Relaxed structures: R-3 ZnTiO3(0001) on R-3c CaCO3(0001)

2 cells of ZnTiO3(0001) on 2 of CaCO3(0001), with [1-210] along [11-20]; the film is strained by −1.2% and −1.2% in the plane and +1.2% along its normal. The learned potential PET-MAD placed the film on the substrate, for up to three pairs of terminations. DFT then relaxed up to 6 Å on each side of the interface, with the rest of the substrate held and the rest of the film rigid, and the same atoms of each slab alone.

The interface (14 C, 14 Ca, 90 O, 16 Ti and 16 Zn atoms), relaxed in r2SCAN+rVV10:
150
Lattice="-2.5032 4.3357 0 -7.5096 -4.3357 0 0 0 50.4" pbc="T T F"
Ca -2.512 -1.34 6.902
O -5.981 0.97 6.941
O -4.885 -1.711 7.262
O -1.287 1.026 7.416
C -7.143 1.368 7.386
O -3.463 0.592 7.53
C -2.485 1.446 7.495
O -2.8 2.697 7.478
O -7.886 0.553 7.998
Ca -5.26 -0.138 8.861
Ca -9.863 0.068 8.932
O -3.79 -1.524 10.144
O -4.357 1.72 10.215
C -5.002 2.836 10.214
O -1.869 -0.382 10.266
O -6.903 -2.595 10.439
O -8.803 -1.453 10.367
C -7.525 -1.472 10.45
O -6.85 -0.388 10.537
Ca -5.006 -2.89 11.725
Ca -2.503 1.445 11.725
O -5.652 -1.118 13.124
O -8.722 0 13.124
C -5.006 0 13.124
O -3.716 0 13.124
C 0 0 13.124
O -5.652 1.118 13.124
O -0.645 1.118 13.124
O -3.149 3.218 13.124
Ca -7.51 -1.445 14.522
Ca -2.503 -1.445 14.522
O -6.297 -2.89 15.921
C -5.006 -2.89 15.921
O -4.361 -1.773 15.921
O -6.864 0.327 15.921
O -1.858 0.327 15.921
O -3.794 1.445 15.921
C -2.503 1.445 15.921
O -1.858 2.563 15.921
Ca -5.006 0 17.319
Ca 0 0 17.319
O -8.155 -2.563 18.718
C -7.51 -1.445 18.718
O -6.219 -1.445 18.718
C -2.503 -1.445 18.718
O -8.155 -0.327 18.718
O -3.149 -0.327 18.718
O -5.652 1.773 18.718
O -3.716 2.89 18.718
Ca -2.585 1.429 20.102
Ca -7.427 1.465 20.151
O -6.66 -3.378 21.514
O -4.253 -1.055 21.522
O -6.304 -0.18 21.454
C -5.03 -0.028 21.486
O -4.518 1.157 21.459
C -0.029 0.041 21.584
O -2.203 3.138 21.628
O -1.272 0.374 21.672
Ca -7.686 -1.669 22.796
Ca -2.344 -1.314 22.929
O -5.871 -2.189 24.13
O -7.473 0.104 24.177
O -3.136 0.398 24.286
C -7.383 1.361 24.253
C -2.655 1.579 24.516
O -6.191 1.881 24.479
O -1.363 1.743 24.558
O -3.45 2.562 24.652
Ca -5.25 -0.248 25.25
Zn -7.996 -1.834 26.291
Zn -5.187 2.642 26.42
O -4.593 -1.688 27.018
O -6.917 -0.27 26.958
O -4.486 0.976 27.043
O -6.979 -3.289 27.063
O -1.895 -0.14 27.105
O -2.175 2.657 27.162
Ti -7.844 1.112 27.839
Ti -2.84 1.172 27.991
Ti -5.342 -0.327 28.423
Ti -2.844 4.056 28.372
O -6.035 -1.823 29.249
O -8.675 -0.13 29.235
O -6.3 1.047 29.223
O -3.719 -0.151 29.295
O -1.31 1.064 29.306
O -3.563 2.557 29.291
Zn -7.851 -1.732 30.117
Zn -5.357 2.582 30.138
Zn -7.858 1.147 30.827
Zn -2.838 1.154 30.88
O -7.154 -3.12 31.706
O -4.376 -1.653 31.702
O -7.013 -0.45 31.71
O -2.007 -0.45 31.71
O -4.651 1.216 31.706
O -1.873 2.683 31.702
Ti -5.349 -0.299 32.538
Ti -2.846 4.037 32.538
Ti -7.85 -1.742 33.094
Ti -5.347 2.594 33.094
O -6.186 -1.589 33.922
O -8.823 -0.387 33.928
O -3.817 -0.388 33.928
O -6.045 1.081 33.925
O -1.038 1.081 33.925
O -3.683 2.747 33.922
Zn -7.851 1.146 34.79
Zn -2.845 1.146 34.79
Zn -5.347 -0.296 35.504
Zn -2.844 4.04 35.504
O -6.879 -3.098 36.364
O -4.51 -1.895 36.372
O -7.154 -0.23 36.368
O -2.148 -0.23 36.368
O -4.376 1.237 36.364
O -2.007 2.441 36.372
Ti -7.852 -1.744 37.2
Ti -5.349 2.592 37.2
Ti -7.85 1.149 37.755
Ti -2.843 1.149 37.755
O -6.32 -1.833 38.59
O -8.548 -0.364 38.587
O -3.541 -0.364 38.587
O -6.186 1.302 38.583
O -1.179 1.302 38.583
O -3.817 2.503 38.59
Zn -5.348 -0.301 39.461
Zn -2.845 4.035 39.461
Zn -7.851 -1.745 40.145
Zn -5.348 2.591 40.145
O -7.004 -3.326 41.035
O -4.638 -1.687 41.032
O -6.904 -0.221 41.033
O -1.898 -0.221 41.033
O -4.501 1.01 41.035
O -2.135 2.649 41.032
Ti -7.851 1.144 41.913
Ti -2.845 1.144 41.913
Ti -5.347 -0.301 42.393
Ti -2.844 4.035 42.393
O -6.012 -1.797 43.241
O -8.723 -0.127 43.239
O -3.717 -0.127 43.239
O -6.312 1.024 43.241
O -1.305 1.024 43.241
O -3.509 2.538 43.241
Zn -7.851 -1.746 43.503
Zn -5.347 2.59 43.503

The strained slab of R-3 ZnTiO3(0001) alone (48 O, 16 Ti and 16 Zn atoms), relaxed in r2SCAN+rVV10:
80
Lattice="-2.5032 4.3357 0 -7.5096 -4.3357 0 0 0 30.24" pbc="T T F"
Zn -7.84 -1.731 6.76
Zn -5.337 2.605 6.76
O -6.967 -3.347 7.026
O -4.67 -1.679 7.025
O -6.876 -0.166 7.025
O -1.87 -0.166 7.026
O -4.463 0.989 7.026
O -2.167 2.656 7.025
Ti -7.84 1.159 7.871
Ti -2.833 1.159 7.871
Ti -5.336 -0.286 8.347
Ti -2.833 4.05 8.346
O -6.046 -1.791 9.229
O -8.684 -0.149 9.226
O -3.677 -0.149 9.227
O -6.284 1.081 9.229
O -1.278 1.081 9.229
O -3.543 2.545 9.229
Zn -7.838 -1.731 10.127
Zn -5.335 2.604 10.127
Zn -7.837 1.161 10.807
Zn -2.83 1.161 10.807
O -7.14 -3.111 11.68
O -4.362 -1.643 11.676
O -6.999 -0.44 11.684
O -1.993 -0.44 11.684
O -4.637 1.225 11.68
O -1.859 2.692 11.676
Ti -5.335 -0.289 12.512
Ti -2.831 4.046 12.512
Ti -7.836 -1.732 13.068
Ti -5.332 2.603 13.068
O -6.171 -1.579 13.896
O -8.809 -0.378 13.902
O -3.802 -0.378 13.902
O -6.03 1.091 13.899
O -1.024 1.091 13.899
O -3.668 2.756 13.896
Zn -7.837 1.156 14.764
Zn -2.831 1.155 14.764
Zn -5.333 -0.286 15.478
Zn -2.829 4.05 15.478
O -6.865 -3.089 16.338
O -4.496 -1.885 16.346
O -7.14 -0.22 16.342
O -2.134 -0.22 16.342
O -4.362 1.247 16.338
O -1.993 2.45 16.346
Ti -7.838 -1.735 17.174
Ti -5.335 2.601 17.174
Ti -7.836 1.158 17.729
Ti -2.829 1.158 17.729
O -6.306 -1.823 18.564
O -8.534 -0.354 18.561
O -3.527 -0.354 18.561
O -6.171 1.311 18.557
O -1.165 1.311 18.557
O -3.803 2.513 18.564
Zn -5.334 -0.291 19.435
Zn -2.831 4.044 19.435
Zn -7.837 -1.735 20.119
Zn -5.334 2.6 20.119
O -6.99 -3.316 21.009
O -4.624 -1.677 21.006
O -6.89 -0.211 21.007
O -1.883 -0.211 21.007
O -4.487 1.02 21.009
O -2.121 2.658 21.006
Ti -7.837 1.154 21.887
Ti -2.831 1.154 21.887
Ti -5.333 -0.291 22.367
Ti -2.829 4.044 22.367
O -5.997 -1.788 23.215
O -8.709 -0.117 23.213
O -3.703 -0.117 23.213
O -6.298 1.034 23.215
O -1.291 1.034 23.215
O -3.494 2.548 23.215
Zn -7.836 -1.736 23.477
Zn -5.333 2.599 23.477

The interface (14 C, 14 Ca, 90 O, 16 Ti and 16 Zn atoms), relaxed in r2SCAN+rVV10:
150
Lattice="-2.5032 4.3357 0 -7.5096 -4.3357 0 0 0 50.4" pbc="T T F"
O -6.296 1.671 6.573
O -7.723 -0.042 6.686
C -7.487 1.228 6.67
O -5.986 -2.305 6.859
Ca -5.353 -0.203 7.63
Ca -7.192 -4.101 7.886
O -1.798 -0.315 8.832
C -2.506 -1.393 8.994
O -4.446 1.788 9.01
O -8.847 -1.484 9.16
O -3.778 -1.274 9.173
C -7.573 -1.455 9.354
O -6.941 -0.341 9.363
O -6.945 -2.558 9.519
Ca -2.572 1.363 10.487
Ca -4.93 -2.81 10.633
O -5.652 -1.118 11.994
O -8.722 0 11.994
C -5.006 0 11.994
O -3.716 0 11.994
C 0 0 11.994
O -5.652 1.118 11.994
O -0.645 1.118 11.994
O -3.149 3.218 11.994
Ca -7.51 -1.445 13.393
Ca -2.503 -1.445 13.393
O -6.297 -2.89 14.791
C -5.006 -2.89 14.791
O -4.361 -1.773 14.791
O -6.864 0.327 14.791
O -1.858 0.327 14.791
O -3.794 1.445 14.791
C -2.503 1.445 14.791
O -1.858 2.563 14.791
Ca -5.006 0 16.19
Ca 0 0 16.19
O -8.155 -2.563 17.588
C -7.51 -1.445 17.588
O -6.219 -1.445 17.588
C -2.503 -1.445 17.588
O -8.155 -0.327 17.588
O -3.149 -0.327 17.588
O -5.652 1.773 17.588
O -3.716 2.89 17.588
Ca -5.006 -2.89 18.987
Ca -2.503 1.445 18.987
O -7.008 -3.175 20.204
O -9.276 -1.054 20.316
O -1.297 -0.157 20.252
C -2.523 4.322 20.263
O -4.335 -1.127 20.386
O -6.221 0.059 20.39
C -4.939 0.009 20.462
O -4.246 1.084 20.619
Ca -7.445 -1.449 21.696
Ca -2.513 -1.358 21.869
O -8.223 0.62 22.776
O -1.285 1.196 22.793
O -5.449 -1.525 23.047
C -4.961 -2.717 23.074
O -3.11 2.456 23.135
C -2.497 1.326 23.205
O -6.214 1.473 23.382
O -3.091 0.289 23.692
Ca -9.897 -0.044 24.345
Ca -5.137 0.01 24.89
O -7.43 -0.342 25.162
O -1.362 2.315 25.235
O -6.67 -2.432 25.276
C -7.646 -1.591 25.266
Zn -5.229 -2.879 26.789
Zn -2.445 1.589 26.86
O -5.812 1.506 27.148
O -3.517 0.017 27.154
O -3.433 3.168 27.293
O -5.942 -1.191 27.44
O -8.226 -2.85 27.613
O -8.558 -0.048 27.569
Ti -2.575 -1.36 28.058
Ti -7.556 -1.34 28.416
Ti -5.062 0.083 28.63
Ti -0.062 0.104 28.812
O -4.357 1.624 29.438
O -4.1 -1.254 29.479
O -1.78 -0.088 29.56
O -6.649 -0.005 29.619
O -6.853 -2.743 29.72
O -9.12 -1.268 29.715
Zn -2.6 1.514 30.449
Zn -5.022 -2.762 30.473
Zn -2.547 -1.34 31.109
Zn -7.581 -1.352 31.257
O -5.762 -1.41 32.04
O -8.406 0.255 32.044
O -3.4 0.255 32.044
O -6.037 1.458 32.036
O -1.03 1.458 32.036
O -3.259 2.925 32.04
Ti -7.567 -4.232 32.872
Ti -5.064 0.104 32.872
Ti -5.066 -2.789 33.427
Ti -2.563 1.547 33.427
O -6.73 -2.942 34.255
O -4.368 -1.276 34.259
O -6.596 0.193 34.262
O -1.59 0.193 34.262
O -4.227 1.394 34.255
O -1.865 3.06 34.259
Zn -7.568 -1.341 35.124
Zn -2.562 -1.341 35.124
Zn -5.066 0.101 35.838
Zn -0.06 0.101 35.838
O -8.406 -2.636 36.706
O -6.037 -1.432 36.698
O -8.265 0.035 36.702
O -3.259 0.035 36.702
O -5.903 1.7 36.706
O -3.534 2.904 36.698
Ti -5.064 -2.786 37.533
Ti -2.561 1.549 37.533
Ti -7.569 -1.343 38.089
Ti -2.563 -1.343 38.089
O -6.596 -2.698 38.923
O -4.227 -1.496 38.917
O -6.872 0.169 38.921
O -1.865 0.169 38.921
O -4.093 1.638 38.923
O -1.724 2.839 38.917
Zn -7.568 -4.23 39.795
Zn -5.065 0.106 39.795
Zn -5.065 -2.785 40.478
Zn -2.562 1.55 40.478
O -8.278 -2.844 41.366
O -5.912 -1.205 41.368
O -8.515 0.026 41.366
O -3.509 0.026 41.366
O -5.775 1.492 41.366
O -3.409 3.131 41.368
Ti -7.568 -1.339 42.247
Ti -2.561 -1.339 42.247
Ti -7.569 -4.229 42.727
Ti -5.066 0.106 42.727
O -6.904 -2.733 43.575
O -9.107 -1.219 43.575
O -4.101 -1.219 43.575
O -6.696 -0.068 43.573
O -1.689 -0.068 43.573
O -4.401 1.603 43.575
Zn -5.065 -2.784 43.837
Zn -2.562 1.551 43.837
